Relaxed surfaces of La3PtI3 (I4132)

Miller indices refer to the conventional cell with roughly a = 12.8 Å. A slab's termination, or an adsorbate's site, needn't be the most stable one. Unless it was free, the lattice is the bulk crystal's, which may come from another functional.

A (110) slab (24 I, 24 La and 8 Pt atoms), relaxed in r2SCAN+rVV10 with the first 28 atoms held:
56
Lattice="10.929 0 0 -3.643 10.304 0 0 0 31.5723" pbc="T T F"
La 1.176 1.382 12.225
La 0.646 8.922 12.225
I 6.547 1.166 12.387
Pt 2.732 3.864 12.387
Pt -0.911 6.44 12.387
I 6.203 9.138 12.387
La 8.197 4.145 12.549
La 4.554 6.159 12.549
La 0.911 5.152 14.293
La 4.554 2.857 14.456
La 8.197 7.447 14.456
Pt 6.375 5.152 14.618
I 10.018 2.394 14.723
I 2.732 7.911 14.723
I 2.732 0 14.829
I 6.375 1.106 16.744
I 6.375 9.199 16.744
La 7.932 4.051 16.849
La 4.819 6.253 16.849
I 2.56 3.803 16.954
I -0.739 6.501 16.954
I 2.732 0 18.869
I -0.739 2.637 18.974
I 2.56 7.667 18.974
Pt 6.375 5.152 19.08
La 4.819 2.67 19.242
La 7.932 7.634 19.242
La 8.197 0 19.404
I 6.287 1.448 7.729
I 2.567 3.851 7.709
I -0.745 6.453 7.709
I 6.464 8.856 7.729
La 0.958 1.085 8.178
La 0.864 9.219 8.178
I 6.375 5.152 9.923
I 9.75 2.525 10.044
I 3.001 7.779 10.044
Pt 2.732 0 10.086
La 4.271 2.47 10.248
La -2.449 7.834 10.248
La 0.911 5.152 10.446
La 7.909 3.756 21.183
La 4.841 6.548 21.183
I 2.531 4.025 21.297
I -0.709 6.279 21.297
La 0.873 1.012 21.418
Pt 6.33 1.296 21.358
Pt 6.42 9.008 21.358
La 0.948 9.292 21.418
La 8.197 0 23.115
Pt 2.732 0 23.302
La 4.44 2.279 23.274
La -2.618 8.025 23.274
I -0.91 2.685 23.66
I 2.732 7.619 23.66
I 6.375 5.152 23.904

A (110) slab (24 I, 24 La and 8 Pt atoms), relaxed in r2SCAN+rVV10 with the first 36 atoms held:
56
Lattice="10.929 0 0 -3.643 10.304 0 0 0 33.6978" pbc="T T F"
La 1.176 1.382 12.225
La 0.646 8.922 12.225
I 6.547 1.166 12.387
Pt 2.732 3.864 12.387
Pt -0.911 6.44 12.387
I 6.203 9.138 12.387
La 8.197 4.145 12.549
La 4.554 6.159 12.549
La 0.911 5.152 14.293
La 4.554 2.857 14.456
La 8.197 7.447 14.456
Pt 6.375 5.152 14.618
I 10.018 2.394 14.723
I 2.732 7.911 14.723
I 2.732 0 14.829
I 6.375 1.106 16.744
I 6.375 9.199 16.744
La 7.932 4.051 16.849
La 4.819 6.253 16.849
I 2.56 3.803 16.954
I -0.739 6.501 16.954
I 2.732 0 18.869
I -0.739 2.637 18.974
I 2.56 7.667 18.974
Pt 6.375 5.152 19.08
La 4.819 2.67 19.242
La 7.932 7.634 19.242
La 8.197 0 19.404
La 7.932 3.77 21.148
La 4.819 6.534 21.148
Pt 6.375 1.288 21.311
I 2.56 3.986 21.311
I -0.739 6.318 21.311
Pt 6.375 9.016 21.311
La 0.911 1.007 21.473
La 0.911 9.297 21.473
I 2.877 4.097 7.721
I -1.055 6.207 7.721
La 1.239 1.43 8.267
La 0.582 8.874 8.267
I 6.375 5.152 9.879
I 9.682 2.441 10
I 3.069 7.863 10
Pt 2.732 0 10.103
La 4.274 2.541 10.373
La 0.911 5.152 10.435
La -2.452 7.763 10.373
Pt 2.732 0 23.321
La 8.197 0 23.31
La 4.645 2.277 23.358
La -2.823 8.027 23.358
I -0.865 2.745 23.576
I 2.687 7.559 23.576
I 6.375 5.152 23.808
I 6.26 1.116 25.763
I 6.491 9.188 25.763

A (100) slab (24 I, 24 La and 8 Pt atoms), relaxed in r2SCAN+rVV10:
56
Lattice="12.6198 0 0 0 12.6198 0 0 0 25.5638" pbc="T T F"
I 1.446 7.826 7.501
I 11.173 11.103 7.501
I 1.578 1.552 7.821
I 8.072 1.613 7.825
I 4.548 4.696 7.825
I 11.042 4.758 7.821
La 10.632 7.955 7.92
La 1.987 10.975 7.92
La 4.899 8.226 8.128
La 7.721 10.703 8.128
La 4.828 1.181 8.292
La 7.792 5.129 8.292
Pt 7.818 7.945 8.251
Pt 4.802 10.985 8.251
I 11.079 1.39 10.974
I 1.541 4.92 10.974
I 11.172 8.032 11.065
I 1.447 10.897 11.065
La 7.638 1.802 11.245
La 4.982 4.508 11.245
La 7.811 7.621 11.165
La 4.809 11.309 11.165
La 1.905 1.627 11.302
Pt 4.782 1.607 11.251
Pt 7.837 4.703 11.251
La 10.714 4.682 11.302
I 4.503 7.912 11.371
I 8.117 11.018 11.371
I 1.807 7.912 14.193
I 10.813 11.018 14.193
Pt 1.528 1.607 14.312
La 4.404 1.627 14.262
La 11.292 1.802 14.319
La 1.328 4.508 14.319
La 8.215 4.682 14.262
Pt 11.092 4.703 14.312
La 11.119 7.621 14.399
La 1.501 11.309 14.399
I 7.757 8.032 14.499
I 4.862 10.897 14.499
I 7.851 1.39 14.59
I 4.769 4.92 14.59
La 1.482 1.181 17.272
La 11.138 5.129 17.272
Pt 11.112 7.945 17.313
Pt 1.508 10.985 17.313
La 1.411 8.226 17.436
La 11.208 10.703 17.436
La 8.297 7.955 17.643
La 4.323 10.975 17.643
I 4.732 1.552 17.743
I 10.858 1.613 17.739
I 1.762 4.696 17.739
I 7.888 4.758 17.743
I 4.863 7.826 18.063
I 7.756 11.103 18.063

A (211) slab (24 I, 24 La and 8 Pt atoms), relaxed in r2SCAN+rVV10:
56
Lattice="10.929 0 0 0 17.8471 0 0 0 28.885" pbc="T T F"
I 9.527 6.859 7.822
I 2.423 4.666 8.826
I 2.679 8.969 9.245
La 8.141 4.513 9.612
La 7.923 9.068 9.789
I 6.449 1.987 10.373
La 0.814 2.665 10.616
I 5.93 6.551 10.645
La 0.51 6.747 10.707
Pt 6.31 11.007 10.931
La 0.807 10.91 11.061
I 10.264 17.795 11.557
Pt 9.946 4.484 11.784
Pt 9.906 8.927 11.945
La 4.726 12.976 11.998
I 9.954 13.484 11.953
La 4.384 9.218 12.103
I 2.878 15.696 12.778
I 2.949 2.314 12.929
La 8.469 2.357 13.072
La 8.406 6.707 13.052
La 8.156 10.909 13.063
I 2.756 6.537 13.229
Pt 2.749 11.168 13.234
I 6.463 17.625 14.064
I 6.16 4.518 14.249
La 0.858 9.047 14.31
La 0.553 4.308 14.389
La 1.269 13.231 14.496
La 0.963 0.123 14.575
I 6.59 13.442 14.636
I 6.288 8.702 14.821
Pt 10.001 2.244 15.651
I 9.995 15.46 15.656
La 4.594 1.985 15.822
La 4.281 11.28 15.813
La 4.345 15.63 15.833
I 9.802 11.238 15.956
I 9.873 6.772 16.107
La 8.367 0.295 16.782
Pt 2.845 0.003 16.94
La 8.024 4.052 16.887
I 2.796 4.56 16.932
Pt 2.805 13.408 17.101
I 2.487 8.872 17.328
La 1.014 1.986 17.824
Pt 6.44 2.084 17.954
I 6.821 15.475 18.24
La 1.311 15.671 18.178
La 1.007 11.589 18.269
I 6.302 10.911 18.512
La 4.828 0.144 19.096
La 4.609 13.436 19.273
I 10.071 0.045 19.64
I 10.327 13.59 20.059
I 3.224 15.783 21.063

A (310) slab (36 I, 36 La and 12 Pt atoms), relaxed in r2SCAN+rVV10:
84
Lattice="12.6198 0 0 -6.3099 19.9536 0 0 0 27.9891" pbc="T T F"
I 1.531 9.969 7.623
Pt 7.846 10.421 8.248
La -1.959 10.516 8.163
La 5.031 10.214 8.262
I 4.562 3.043 8.72
I 4.667 13.437 8.828
I 10.934 2.743 8.929
I -4.708 16.393 9.125
Pt -1.655 12.999 9.244
La 1.308 12.904 9.274
La 8.076 12.985 9.31
La 1.392 2.901 9.355
I 1.417 6.071 9.803
La -1.586 15.665 9.771
I 8.01 5.905 9.881
I 1.604 16.111 9.905
La 4.775 6.089 10.289
I -1.528 18.929 10.64
La 7.606 9.057 10.749
I -1.541 8.812 10.948
Pt 4.77 9.01 10.872
La 1.914 9.187 10.988
I 4.735 18.76 10.978
La -4.694 19.115 11.193
I 7.852 1.808 11.726
La 4.517 11.794 11.907
Pt 1.558 1.939 11.991
La 4.429 2.144 12.024
La -1.196 11.977 11.967
Pt 1.67 11.95 11.995
La 11.295 1.886 12.206
I 7.97 11.952 12.358
I 4.993 15.019 12.85
Pt 4.727 4.964 12.946
I -1.573 5.157 12.916
I -1.687 15.174 12.934
La 1.834 4.773 12.989
La 7.625 4.84 13.099
La 1.67 14.708 13.102
La 4.75 7.848 13.656
I 8.13 8.09 13.911
I 1.439 17.995 13.906
I 1.439 7.944 14.083
I -4.489 17.85 14.078
La 4.75 18.092 14.333
La 1.315 1.146 14.89
La 1.67 11.232 14.887
Pt 11.037 1.022 15.043
La 8.144 1.213 15
I 4.737 0.829 15.073
I -1.687 10.766 15.055
I 4.993 10.92 15.139
I 7.97 13.988 15.631
La 4.985 4.1 15.783
La 10.739 3.842 15.965
Pt 7.868 4.047 15.998
La -1.196 13.962 16.022
Pt 1.67 13.99 15.994
La 4.517 14.145 16.082
I 1.542 4.178 16.263
La 7.926 6.825 16.796
I 4.735 7.18 17.011
La 1.914 16.753 17.001
I -1.541 17.127 17.041
Pt 4.77 16.93 17.117
La -5.014 16.883 17.24
I -1.528 7.01 17.349
La 4.775 19.851 17.7
I 1.7 0.081 18.108
I 1.604 9.829 18.085
La -1.586 10.275 18.218
I 1.417 19.868 18.186
La 7.702 3.085 18.634
Pt -1.655 12.941 18.745
La 1.308 13.036 18.715
La 8.076 12.954 18.679
I 7.911 9.547 18.864
I 4.624 3.243 19.061
I 4.667 12.503 19.162
I 10.872 2.944 19.269
Pt -4.774 15.518 19.741
La 5.031 15.725 19.728
La -1.959 15.424 19.826
I 1.531 15.971 20.366

A (321) slab (48 I, 48 La and 16 Pt atoms), relaxed in r2SCAN+rVV10 with the first 67 atoms held:
112
Lattice="10.929 0 0 -3.643 27.2618 0 0 0 32.0589" pbc="T T F"
La 4.289 19.818 12.112
I 6.375 6.122 12.195
I 2.56 13.052 12.155
I -1.083 20.075 12.195
Pt 6.375 26.775 12.235
La 7.932 13.109 12.419
La 4.554 24.553 12.833
I 10.018 4.033 12.919
Pt 6.375 10.71 13.078
Pt 2.732 17.525 13.078
I -0.911 24.203 13.238
La 8.197 17.313 13.324
I -0.739 8.299 13.802
Pt 6.375 15.091 13.921
La 8.462 1.283 13.983
I 2.904 1.552 14.001
La 4.819 8.418 14.044
La 0.911 15.41 13.983
I 2.732 21.976 14.121
I 2.732 5.773 14.566
La 4.819 12.693 14.581
La 0.911 19.154 14.703
La -2.997 26.465 14.703
I -0.739 12.542 14.804
I 6.375 19.68 14.804
I 2.56 26.265 14.884
La 8.197 5.948 15.071
La 4.554 16.932 15.301
I 6.203 3.316 15.528
La 7.932 10.082 15.485
I 2.56 10.338 15.568
Pt -0.911 17.039 15.608
I 6.375 23.647 15.568
La 0.646 3.372 15.792
La 8.197 14.817 16.206
I -0.911 21.558 16.292
Pt 10.018 0.974 16.451
Pt 6.375 7.789 16.451
I 2.732 14.467 16.61
La 0.911 7.577 16.696
I -0.739 25.824 17.175
Pt 10.018 5.355 17.294
La 4.554 5.674 17.356
La -2.467 18.809 17.356
I 2.904 19.078 17.374
La 4.819 25.943 17.417
I 6.375 12.239 17.493
I 2.732 23.298 17.938
La 8.462 2.956 17.953
La 4.554 9.418 18.076
La 0.646 16.729 18.076
I 2.904 2.806 18.177
I -0.911 9.943 18.177
I 6.203 16.529 18.257
La -2.732 23.474 18.444
La 8.197 7.196 18.674
La 0.646 0.345 18.858
I 6.203 0.602 18.941
I -0.911 13.911 18.941
I 6.203 20.841 18.901
Pt 2.732 7.302 18.981
La 0.646 20.898 19.165
La 0.911 5.081 19.579
I 2.732 11.822 19.665
Pt -0.911 18.499 19.824
Pt 6.375 25.315 19.824
I 6.375 4.73 19.983
I 6.286 25.037 7.832
La 0.653 25.454 8.525
I -1.071 22.738 8.774
La 4.211 22.785 9.142
I 6.129 13.579 9.528
Pt 2.679 20.49 9.921
Pt -1.005 27.115 9.926
La 4.549 26.918 9.998
I -1.102 11.2 10.338
I 6.524 18.054 10.433
Pt 2.673 24.8 10.486
La -2.807 25.08 10.656
La 1.177 18.226 10.772
La 4.637 11.043 10.884
I -0.874 15.561 11.077
I 6.4 2.047 11.326
I 2.829 8.52 11.272
La 1.135 22.48 11.257
La 0.928 1.564 11.425
I 6.532 22.224 11.423
La 8.03 8.955 11.602
La 4.635 15.706 11.741
La 0.947 26.65 11.988
La 0.904 25.095 20.013
La 1.19 9.191 20.403
La 8.376 16.31 20.545
I 2.705 15.906 20.646
Pt -0.841 22.886 20.711
La 4.641 23.19 20.652
I 6.389 9.209 20.885
I 9.908 2.466 20.963
La 4.31 6.755 21.257
La -2.421 20.437 21.409
La 4.483 26.874 21.366
I 2.748 0.133 21.549
I 3.109 20.29 21.51
I -0.931 7.051 21.612
La -2.68 24.671 21.928
La 0.877 18.044 21.967
Pt 2.779 24.755 22.119
I 2.544 4.484 22.49
I 6.703 17.888 22.685
La 1.095 22.577 22.825
I 6.414 22.346 23.332
I -0.479 19.966 24.24

A (210) slab (48 I, 48 La and 16 Pt atoms), relaxed in r2SCAN+rVV10 with the first 56 atoms held:
112
Lattice="12.6198 0 0 0 28.2187 0 0 0 28.7382" pbc="T T F"
La 11.272 10.685 12.047
I 7.738 24.758 12.119
La 1.807 3.322 12.15
I 11.042 3.727 12.186
La 4.503 10.377 12.15
I 4.583 17.503 12.186
La 7.887 17.945 12.15
I 1.726 24.558 12.186
Pt 4.732 3.527 12.253
Pt 1.577 10.582 12.253
I 11.191 17.57 12.386
La 7.658 3.425 12.458
I 7.887 10.649 12.453
La 11.042 24.794 12.561
La 4.732 6.247 13.356
I 4.881 13.471 13.53
I 1.577 20.392 13.464
La 1.348 27.616 13.458
I 8.036 6.482 13.73
I 10.893 13.537 13.73
Pt 7.887 20.459 13.664
I 4.732 27.313 13.73
Pt 11.042 27.513 13.664
I 1.428 6.283 13.797
La 1.577 13.096 13.766
La 10.813 20.664 13.766
La 8.117 27.718 13.766
La 4.962 20.356 13.869
La 4.962 2.219 14.869
I 1.428 16.292 14.941
La 10.813 1.911 14.972
I 10.893 9.038 15.008
La 1.577 9.479 14.972
I 8.036 16.092 15.008
La 8.117 23.075 14.972
I 4.732 23.48 15.008
Pt 7.887 2.116 15.075
Pt 11.042 23.28 15.075
I 4.881 9.104 15.208
I 1.577 2.183 15.274
La 1.348 23.178 15.28
La 4.732 16.328 15.382
La 11.042 26 16.178
I 7.887 11.926 16.286
La 7.658 19.15 16.28
I 11.191 5.005 16.352
Pt 1.577 11.993 16.486
Pt 4.732 19.048 16.486
La 7.887 4.63 16.588
I 4.583 5.072 16.552
La 4.503 12.198 16.588
I 11.042 18.848 16.552
La 1.807 19.253 16.588
I 7.738 26.036 16.619
I 1.726 26.236 16.552
La 11.272 11.89 16.691
I 1.568 9.232 7.654
La 10.607 9.593 8.159
La 5.075 9.37 8.282
Pt 7.846 9.544 8.288
I 7.961 4.868 9.347
I 1.494 4.977 9.289
I 4.668 12.44 9.36
Pt 10.967 12.045 9.581
La 8.167 12.067 9.554
La 1.219 11.927 9.674
La 4.732 5.118 9.847
I 7.993 15.525 9.808
I 7.884 0.586 10.507
La 7.619 7.904 10.632
I 10.938 21.977 10.608
I 11.038 7.584 10.743
La 11.023 14.665 10.698
I 4.668 21.645 10.727
Pt 4.743 7.835 10.755
I 1.587 14.99 10.789
La 1.832 7.996 10.885
Pt 1.568 0.764 11.028
La 4.47 0.93 11.061
La 11.288 0.652 11.162
La 7.752 21.732 11.155
La 7.768 0.818 17.581
La 1.866 14.558 17.826
La 11.291 21.989 17.766
La 4.479 21.692 17.877
I 4.661 0.861 17.966
I 1.577 7.586 17.956
La 11.011 7.919 18.042
Pt 4.75 14.761 17.978
I 11.048 14.977 17.985
Pt 1.58 21.888 17.982
I 10.97 0.698 18.085
La 7.606 14.699 18.099
I 7.886 21.953 18.125
I 7.974 7.07 18.915
La 4.778 17.553 18.948
La 1.217 10.646 19.069
La 8.154 10.529 19.189
Pt 10.961 10.538 19.159
La 1.711 24.444 19.161
I 4.661 10.155 19.387
I 8.007 17.704 19.367
I 1.423 17.458 19.502
I 11.14 24.884 19.458
I 4.808 24.575 19.611
Pt 7.838 13.047 20.446
La 5.064 13.243 20.442
La 1.425 20.515 20.432
La 10.606 12.99 20.574
I 10.962 20.662 20.871
I 4.603 20.286 21.005
I 1.561 13.353 21.073
